Relaxed crystal structures

Ti2VO6 (P42/mnm), relaxed in r2SCAN+U+rVV10:
{"group": "P4_2/mnm", "cell": {"a": 4.538, "c": 8.894}, "sites": [["Ti", "4e", 0, 0, 0.3308], ["V", "2a", 0, 0, 0], ["O", "4f", 0.2967, 0.2967, 0], ["O", "8j", 0.304, 0.304, 0.3333]]}

TiO(SO4) (P4/n), relaxed in r2SCAN+U:
{"group": "P4/n", "origin": 2, "cell": {"a": 6.313, "c": 3.962}, "sites": [["Ti", "2c", 0.25, 0.25, 0.2294], ["S", "2b", 0.25, 0.75, 0.5], ["O", "2c", 0.25, 0.25, 0.808], ["O", "8g", 0.2925, 0.5645, 0.2862]]}

TiO(SeO4) (P4/n), relaxed in r2SCAN+U+rVV10:
{"group": "P4/n", "origin": 2, "cell": {"a": 6.468, "c": 3.903}, "sites": [["Ti", "2c", 0.25, 0.25, 0.2184], ["Se", "2b", 0.25, 0.75, 0.5], ["O", "2c", 0.25, 0.25, 0.786], ["O", "8g", 0.3193, 0.5531, 0.2625]]}

TiV2O7 (C2/c), relaxed in r2SCAN+U+rVV10:
{"group": "C2/c", "cell": {"a": 16.289, "b": 4.676, "c": 5.362, "beta": 90.92}, "sites": [["Ti", "4c", 0.25, 0.25, 0], ["V", "8f", 0.4009, 0.246, 0.6553], ["O", "4e", 0, 0.3822, 0.25], ["O", "8f", 0.4245, 0.5625, 0.9141], ["O", "8f", 0.3567, 0.0616, 1.013], ["O", "8f", 0.2928, 0.5792, 0.1985]]}

TiVO4(OH) (P-1), relaxed in r2SCAN+U+rVV10:
{"group": "P-1", "cell": {"a": 6.539, "b": 4.756, "c": 10.655, "alpha": 91.1, "beta": 102.77, "gamma": 111.46}, "sites": [["V", "2i", 0.31, 0.4201, 0.3766], ["V", "2i", 0.7402, 0.1076, 0.3736], ["Ti", "2i", 0.7149, 0.6443, 0.112], ["Ti", "2i", 0.2974, 0.9353, 0.1412], ["O", "2i", 0.0011, 0.1143, 0.3804], ["O", "2i", 0.2147, 0.5405, 0.2424], ["O", "2i", 0.7829, 0.3229, 0.5099], ["O", "2i", 0.588, 0.7212, 0.4293], ["O", "2i", 0.3985, 0.1447, 0.3207], ["O", "2i", 0.0027, 0.9062, 0.1298], ["O", "2i", 0.7971, 0.4703, 0.2768], ["O", "2i", 0.2046, 0.6777, 0.9781], ["O", "2i", 0.4039, 0.2911, 0.0649], ["O", "2i", 0.5943, 0.8919, 0.1934], ["H", "2i", 0.916, 0.6361, 0.3371], ["H", "2i", 0.0766, 0.7055, 0.9209]]}

TiVO4 (C2/m), relaxed in r2SCAN+U+rVV10:
{"group": "C2/m", "cell": {"a": 12.059, "b": 3.747, "c": 12.894, "beta": 106.55}, "sites": [["V", "4i", 0.2048, 0, 0.1381], ["V", "4i", 0.9066, 0, 0.1468], ["Ti", "4i", 0.1022, 0, 0.357], ["Ti", "4i", 0.8024, 0, 0.3521], ["O", "4i", 0.1369, 0, 0.0047], ["O", "4i", 0.8649, 0, 0.4956], ["O", "4i", 0.2617, 0, 0.3219], ["O", "4i", 0.7437, 0, 0.174], ["O", "4i", 0.0559, 0, 0.1797], ["O", "4i", 0.9427, 0, 0.3132], ["O", "4i", 0.363, 0, 0.1437], ["O", "4i", 0.6363, 0, 0.3504]]}

TiVO4(OH) (P21/c), relaxed in r2SCAN+U+rVV10:
{"group": "P2_1/n", "cell": {"a": 6.566, "b": 8.005, "c": 6.6, "beta": 91.2}, "sites": [["Ti", "4e", 0.2613, 0.8685, 0.2653], ["V", "4e", 0.7476, 0.0075, 0.2459], ["O", "4e", 0.5564, 0.8697, 0.3114], ["O", "4e", 0.9766, 0.9127, 0.2247], ["O", "4e", 0.2377, 0.8571, 0.5502], ["O", "4e", 0.3119, 0.9007, 0.9768], ["O", "4e", 0.2877, 0.1352, 0.2969], ["H", "4e", 0.3633, 0.1451, 0.4272]]}

TiVO4(OH) (Cc), relaxed in r2SCAN+U+rVV10:
{"group": "Cc", "cell": {"a": 6.893, "b": 8.451, "c": 7.436, "beta": 115.56}, "sites": [["Ti", "4a", 0, 0.5004, 0.008], ["V", "4a", 0.0062, 0.1754, 0.2539], ["O", "4a", 0.2093, 0.0601, 0.422], ["O", "4a", 0.8004, 0.0644, 0.0938], ["O", "4a", 0.0997, 0.295, 0.1246], ["O", "4a", 0.9048, 0.2965, 0.3773], ["O", "4a", 0.0184, 0.5876, 0.2629], ["H", "4a", 0.105, 0.6837, 0.3024]]}

TiVO4(OH) (Pnma), relaxed in r2SCAN+U+rVV10:
{"group": "Pnma", "cell": {"a": 7.632, "b": 6.641, "c": 7.403}, "sites": [["Ti", "4c", 0.1163, 0.25, 0.263], ["V", "4c", 0.8767, 0.25, 0.865], ["O", "4c", 0.6904, 0.25, -0.0062], ["O", "4c", 0.0494, 0.25, 1.0116], ["O", "8d", 0.1203, 0.5429, 0.269], ["O", "4c", 0.3655, 0.25, 0.1653], ["H", "4c", 0.3594, 0.25, 0.0341]]}

TiVO4(OH) (P21/c), relaxed in r2SCAN+U+rVV10:
{"group": "P2_1/c", "cell": {"a": 6.666, "b": 7.249, "c": 7.616, "beta": 91.36}, "sites": [["Ti", "4e", 0.259, 0.265, 0.1154], ["V", "4e", 0.2487, 0.8579, 0.8809], ["O", "4e", 0.2488, 0.9876, 0.6935], ["O", "4e", 0.2804, 0.0082, 0.0509], ["O", "4e", 0.5582, 0.2945, 0.1241], ["O", "4e", 0.9741, 0.2559, 0.1052], ["O", "4e", 0.2774, 0.1645, 0.3636], ["H", "4e", 0.3315, 0.0386, 0.3592]]}

TiVO4(OH) (P21/c), relaxed in r2SCAN+U:
{"group": "P2_1/c", "cell": {"a": 6.674, "b": 7.373, "c": 7.651, "beta": 91.23}, "sites": [["Ti", "4e", 0.2584, 0.2622, 0.1166], ["V", "4e", 0.2488, 0.8639, 0.8794], ["O", "4e", 0.2496, 0.9948, 0.6944], ["O", "4e", 0.278, 0.0099, 0.0504], ["O", "4e", 0.5576, 0.2849, 0.1254], ["O", "4e", 0.9731, 0.2501, 0.1086], ["O", "4e", 0.2748, 0.1647, 0.3659], ["H", "4e", 0.3238, 0.0399, 0.3617]]}
